Relaxed structures: C49-TiSi2 on Ga2AsSb(110)

The contact is strained to fit the semiconductor's face, in one or more orientations, and the learned potential PET-MAD chose the terminations. DFT then relaxed each cell, with the semiconductor's middle held.

A periodic cell with two interfaces (As18Ga33Sb18Si47Ti30), relaxed in r2SCAN:
146
Lattice="4.1757 5.9053 0 -8.3514 5.9053 0 -2.2386 2.1283 38.865" pbc="T T T"
Ga -4.176 5.803 1.044
Ga 0 5.803 1.044
Sb -6.264 7.381 1.044
Sb -2.088 7.381 1.044
Sb 2.088 7.381 1.044
Ga -4.176 11.708 1.044
Ga -2.088 3.055 3.132
As -4.176 4.429 3.132
As 0 4.429 3.132
Ga -6.264 8.96 3.132
Ga -2.088 8.96 3.132
As -4.176 10.334 3.132
Ga -4.176 5.803 5.22
Ga 0 5.803 5.22
Sb -6.264 7.381 5.22
Sb -2.088 7.381 5.22
Sb 2.088 7.381 5.22
Ga -4.176 11.708 5.22
As -4.158 4.42 7.24
As -0.154 4.449 7.233
As -4.292 10.235 7.183
Ga -6.457 8.986 7.309
Ga -2.118 8.982 7.415
Ga -2.244 2.772 7.65
Ga 0.421 6.552 8.525
Ga -4.154 6.131 8.974
Ga -4.439 11.648 9.12
Sb -6.498 7.367 9.524
Sb -1.951 7.689 9.832
Sb -1.24 2.716 10.348
As 0.829 5.731 10.818
As -4.609 9.748 10.809
As -4.072 4.684 10.911
Ti -7.078 9.259 11.626
Ti -1.597 5.233 11.686
Ti 3.163 6.179 11.708
Ti -4.34 7.22 11.659
Ti 0.489 8.144 11.712
Ti -2.275 10.035 11.731
Si -2.619 3.741 13.641
Si -5.427 5.721 13.619
Si -8.196 7.694 13.58
Si -5.764 8.171 13.632
Si -3.311 8.653 13.643
Si -0.204 4.242 13.658
Si -2.982 6.217 13.664
Si -0.56 6.698 13.655
Si 1.888 7.209 13.702
Si -0.896 9.142 13.697
Si -6.117 10.64 13.681
Si -3.663 11.14 13.663
Ti -1.235 2.775 15.671
Ti -4.019 4.74 15.67
Ti 0.848 5.717 15.689
Ti -6.805 6.708 15.659
Ti -1.936 7.684 15.693
Ti -4.719 9.656 15.673
Si -1.589 5.226 16.297
Si -4.374 7.197 16.291
Si 0.505 8.182 16.299
Si -7.151 9.168 16.292
Si -2.282 10.153 16.286
Si -5.066 12.117 16.288
Si -5.415 5.722 17.849
Si -8.198 7.691 17.835
Si -3.328 8.675 17.849
Si -2.631 3.754 17.856
Si -0.542 6.705 17.856
Si -6.111 10.644 17.854
Ti -0.197 4.244 18.491
Ti -2.978 6.214 18.476
Ti 1.896 7.198 18.487
Ti -5.763 8.184 18.482
Ti -0.892 9.167 18.476
Ti -3.676 11.138 18.48
Si -6.807 6.708 20.449
Si -4.707 9.655 20.441
Si -1.245 2.776 20.453
Si -4.021 4.739 20.468
Si -1.594 5.239 20.524
Si 0.839 5.728 20.469
Si -4.364 7.196 20.508
Si -1.933 7.689 20.465
Si 0.494 8.186 20.521
Si -7.157 9.17 20.506
Si -2.274 10.144 20.508
Si -5.068 12.125 20.506
Ti -5.425 5.73 22.442
Ti -2.609 3.737 22.465
Ti -0.572 6.722 22.504
Ti -8.205 7.702 22.49
Ti -3.3 8.656 22.471
Ti -6.109 10.644 22.454
Si -5.777 8.156 23.058
Si -3.647 11.167 23.07
Si -0.183 4.269 23.178
Si 1.869 7.185 23.169
Si -3.059 6.115 23.344
Si -0.821 9.266 23.342
Si -4.727 9.678 24.454
Si -1.268 2.776 24.682
Si -6.734 6.677 24.701
Si -1.951 7.695 24.702
Si 0.867 5.726 24.794
Ti -5.021 12.098 25.236
Ti -1.593 5.216 25.276
Ti -4.347 7.262 25.282
Ti 0.482 8.166 25.311
Ti -7.092 9.181 25.251
Ti -2.314 10.12 25.267
Sb -4.073 4.751 26.621
Sb -4.669 9.738 27.065
Ga -7.685 7.265 27.233
Ga -0.978 7.171 27.269
Ga 2.084 7.598 27.44
Sb -0.403 3.94 27.503
Ga -4.257 5.32 29.211
As -6.533 6.511 29.381
As -2.134 6.71 29.496
Ga -4.367 10.964 29.575
Ga -0.12 5.268 29.707
As -6.375 12.431 29.673
Sb -4.308 3.74 31.418
Ga -6.472 7.848 31.518
Ga -2.275 2.079 31.63
Ga -2.161 7.99 31.599
Sb -4.352 9.388 31.616
Sb -8.503 9.468 31.63
Ga -4.327 5.183 33.645
Ga -0.151 5.183 33.645
As -6.414 6.557 33.645
As -2.239 6.557 33.645
Ga -4.327 11.089 33.645
As -6.414 12.463 33.645
Sb -4.326 3.604 35.733
Ga -6.414 7.931 35.733
Ga -2.239 7.931 35.733
Ga 1.937 7.931 35.733
Sb -8.502 9.51 35.733
Sb -4.327 9.51 35.733
Ga -4.327 5.183 37.821
Ga -0.151 5.183 37.821
As -6.414 6.557 37.821
As -2.239 6.557 37.821
Ga -4.327 11.089 37.821
As -6.414 12.463 37.821

A periodic cell with two interfaces (As18Ga34Sb18Si47Ti30), relaxed in r2SCAN:
147
Lattice="4.1757 5.9053 0 -8.3514 5.9053 0 0.2611 -0.2226 39.2613" pbc="T T T"
Sb -2.088 1.476 1.044
Ga -4.176 5.803 1.044
Ga 0 5.803 1.044
Sb -6.264 7.381 1.044
Sb -2.088 7.381 1.044
Ga -4.176 11.708 1.044
Ga -2.088 3.055 3.132
Ga 2.088 3.055 3.132
As -4.176 4.429 3.132
As 0 4.429 3.132
Ga -2.088 8.96 3.132
As -4.176 10.334 3.132
Sb -2.088 1.476 5.22
Ga -4.176 5.803 5.22
Ga 0 5.803 5.22
Sb -6.264 7.381 5.22
Sb -2.088 7.381 5.22
Ga -4.176 11.708 5.22
Ga -2.053 3.149 7.236
As 0.044 4.395 7.213
As -4.209 10.206 7.181
As -4.178 4.467 7.256
Ga -2.079 8.918 7.418
Ga 2.064 2.904 7.451
Ga -0.089 5.923 9.098
Ga -4.161 5.983 9.188
Ga -4.239 11.504 9.2
Sb -2.099 1.523 9.288
Sb -6.456 7.328 9.748
Sb -2.022 7.602 9.788
As -4.378 9.707 10.966
As -3.859 4.556 11.125
As 0.872 5.489 11.332
Ga -0.934 2.608 11.521
Ti 1.497 3.171 12.03
Ti -4.187 7.068 11.987
Ti 0.737 8.022 12.028
Ti -1.459 5.053 12.123
Ti 3.332 5.974 12.122
Ti -2.066 9.922 12.081
Si 0.34 1.613 13.966
Si -2.458 3.582 14.013
Si -5.255 5.574 13.953
Si -2.823 6.071 14.017
Si -0.39 6.55 14.012
Si -5.564 8.012 13.996
Si -3.13 8.498 13.964
Si -0.718 8.989 14.025
Si -3.474 10.973 14.012
Si -0.026 4.077 14.053
Si 2.427 4.564 14.056
Si 2.062 7.043 14.052
Ti -3.854 4.58 16.049
Ti -6.623 6.551 16.031
Ti -1.054 2.609 16.053
Ti 1.023 5.558 16.069
Ti -1.759 7.531 16.057
Ti -4.536 9.494 16.059
Si 1.379 3.099 16.626
Si -1.415 5.065 16.618
Si 3.467 6.055 16.611
Si -4.197 7.036 16.614
Si 0.681 8.026 16.632
Si -2.104 9.994 16.609
Si -2.804 6.053 18.25
Si -3.498 10.976 18.246
Si -0.013 4.088 18.252
Si 2.079 7.036 18.253
Si -5.583 8.025 18.255
Si -0.715 9.013 18.254
Ti 0.333 1.626 18.848
Ti -2.448 3.594 18.833
Ti -5.244 5.565 18.836
Ti -0.365 6.546 18.828
Ti -3.146 8.515 18.832
Ti 2.422 4.58 18.854
Si -3.842 4.581 20.846
Si -1.409 5.074 20.842
Si -4.187 7.04 20.841
Si 0.678 8.022 20.844
Si -2.106 9.991 20.849
Si -1.062 2.611 20.869
Si 1.377 3.107 20.857
Si 1.018 5.575 20.87
Si 3.464 6.052 20.86
Si -6.626 6.548 20.871
Si -1.756 7.532 20.872
Si -4.532 9.489 20.874
Ti -2.838 6.001 22.809
Ti -5.56 8.016 22.842
Ti -0.67 9.055 22.807
Ti -0.024 4.135 22.86
Ti 2.03 7.033 22.857
Ti -3.484 10.954 22.855
Si 2.421 4.564 23.428
Si 0.309 1.662 23.48
Si -2.428 3.588 23.502
Si -5.225 5.556 23.487
Si -0.609 6.725 23.768
Si -2.94 8.36 23.751
Si 0.996 5.577 25.019
Si -3.849 4.554 25.132
Si -6.637 6.547 25.065
Si -4.53 9.476 25.059
Si -1.083 2.642 25.243
Ti 1.362 3.127 25.538
Ti 3.452 6.029 25.47
Ti -1.429 5.117 25.612
Ti -4.172 7.03 25.61
Ti 0.629 7.991 25.637
Ti -2.129 9.995 25.603
Sb -1.862 7.611 27.173
Ga -4.866 5.172 27.642
Ga 0.347 5.201 27.654
Ga -7.621 5.483 27.76
Sb 2.284 7.033 27.798
Sb -6.002 7.735 27.786
Ga -1.828 8.597 29.72
Ga -1.825 2.854 29.834
As -3.98 4.189 29.802
As -3.801 10.197 29.944
Ga 2.413 3.08 30.027
As 0.217 4.261 29.987
Ga -3.942 5.545 31.92
Sb -5.975 7.203 31.948
Sb -1.873 7.152 31.923
Sb 2.332 7.169 31.939
Ga 0.22 5.625 32.021
Ga -3.88 11.539 31.996
Ga -1.827 2.833 34.042
Ga 2.349 2.833 34.042
As -3.915 4.207 34.042
As 0.261 4.207 34.042
Ga -1.827 8.738 34.042
As -3.915 10.112 34.042
Ga -3.915 5.58 36.13
Ga 0.261 5.58 36.13
Sb -6.002 7.159 36.13
Sb -1.827 7.159 36.13
Sb 2.349 7.159 36.13
Ga -3.915 11.485 36.13
Ga -1.827 2.833 38.217
Ga 2.349 2.833 38.217
As -3.915 4.207 38.217
As 0.261 4.207 38.217
Ga -1.827 8.738 38.217
As -3.915 10.112 38.217

A periodic cell with two interfaces (As21Ga37Sb18Si38Ti25), relaxed in r2SCAN:
139
Lattice="4.1757 5.9053 0 -8.3514 5.9053 0 -0.3928 4.019 38.2679" pbc="T T T"
Ga -4.176 5.803 1.044
Ga 0 5.803 1.044
Sb -6.264 7.381 1.044
Sb -2.088 7.381 1.044
Sb 2.088 7.381 1.044
Ga -4.176 11.708 1.044
Ga -2.088 3.055 3.132
As -4.176 4.429 3.132
As 0 4.429 3.132
Ga -6.264 8.96 3.132
Ga -2.088 8.96 3.132
As -4.176 10.334 3.132
Ga -4.176 5.803 5.22
Ga 0 5.803 5.22
Sb -6.264 7.381 5.22
Sb -2.088 7.381 5.22
Sb 2.088 7.381 5.22
Ga -4.176 11.708 5.22
As -4.121 4.27 7.107
Ga -1.916 3.098 7.304
As -0.01 4.66 7.327
As -4.148 10.175 7.252
Ga -6.345 8.987 7.374
Ga -1.941 8.71 7.526
Ga -1.112 6.614 8.805
Ga -3.405 5.515 9.053
Ga -4.416 11.549 9.269
Ga -6.834 8.277 9.667
Sb -1.234 2.161 9.899
Sb -6.079 5.712 10.173
As 0.373 9.581 10.632
Sb -2.735 8.245 10.858
As 0.063 6.197 11.043
As -5.503 10.15 11.122
Ti 0.371 3.693 11.818
Ti -2.429 5.538 11.801
Ti -5.227 7.653 11.898
Ti 1.509 8.197 12.425
Ti -1.259 10.184 12.523
Ti -4.02 12.156 12.453
Si 1.777 5.627 12.932
Si -1.043 7.548 12.894
Si -3.787 9.58 12.962
Si -1.151 4.429 13.642
Si -3.923 6.412 13.623
Si -6.748 8.413 13.657
Si -0.688 2.151 13.998
Si -3.447 4.135 14.049
Si -6.227 6.146 14.041
Si 0.624 6.98 14.641
Si -2.135 8.939 14.671
Si -4.928 10.936 14.656
Ti 0.891 4.397 15.198
Ti -1.894 6.343 15.187
Ti -4.68 8.327 15.177
Ti 2.037 8.94 15.894
Ti -0.749 10.918 15.904
Ti -3.546 12.887 15.904
Si 2.273 6.348 16.407
Si -0.506 8.308 16.406
Si -3.287 10.277 16.404
Si -0.611 5.226 17.077
Si -3.397 7.179 17.068
Si -6.168 9.157 17.07
Si -0.115 2.959 17.46
Si -2.911 4.915 17.464
Si -5.694 6.885 17.458
Si 1.163 7.73 18.144
Si -1.622 9.694 18.138
Si -4.396 11.655 18.143
Ti 1.414 5.127 18.629
Ti -1.385 7.099 18.637
Ti -4.136 9.055 18.636
Ti -1.624 3.789 19.342
Ti -7.171 7.718 19.332
Ti -4.415 5.756 19.357
Si 2.839 7.094 19.861
Si -0.012 9.065 19.886
Si -2.757 11.012 19.905
Si -0.114 5.953 20.514
Si -5.642 9.861 20.503
Si -2.89 7.909 20.576
Si 0.406 3.671 20.853
Si -2.416 5.642 20.907
Si -5.216 7.577 20.954
Si 1.664 8.446 21.626
Si -1.136 10.409 21.72
Si -3.856 12.337 21.701
Ti 1.942 5.865 21.926
Ti -0.81 7.845 22.044
Ti -3.663 9.785 22.065
Ti -1.055 4.497 22.662
Ti -3.864 6.56 22.78
Ti -6.646 8.591 22.783
Si 3.374 7.84 23.221
Si 0.631 9.924 23.278
Ga -2.194 11.773 23.583
As 0.964 4.894 24.05
As -4.414 8.64 24.331
Ti -4.877 11.251 24.309
Ga -1.637 6.597 24.447
As 0.081 8.386 24.995
Ga 2.565 7.872 25.515
Sb -2.578 11.544 26.437
Ga -4.464 9.704 26.74
Sb -2.44 5.642 26.767
Ga -0.438 10 26.794
Sb -6.67 11.254 26.763
Ga -0.589 3.766 26.924
As -4.582 8.418 28.842
Ga -2.534 12.955 28.751
Ga 1.687 7.1 28.866
Ga -2.43 7.16 28.864
As -0.37 8.556 28.87
As -4.578 14.348 29.036
Sb -2.47 5.536 30.936
Ga -4.576 9.83 30.942
Sb -6.671 11.406 30.947
Sb -2.476 11.409 30.898
Ga -0.402 3.936 31.04
Ga -0.377 9.848 30.985
Ga -2.481 7.074 33.048
Ga 1.695 7.074 33.048
As -4.569 8.448 33.048
As -0.393 8.448 33.048
Ga -2.481 12.979 33.048
As -4.569 14.353 33.048
Ga -0.393 3.916 35.136
Sb -2.481 5.495 35.136
Ga -4.569 9.822 35.136
Ga -0.393 9.822 35.136
Sb -6.656 11.4 35.136
Sb -2.481 11.4 35.136
Ga -2.481 7.074 37.224
Ga 1.695 7.074 37.224
As -4.569 8.448 37.224
As -0.393 8.448 37.224
Ga -2.481 12.979 37.224
As -4.569 14.353 37.224
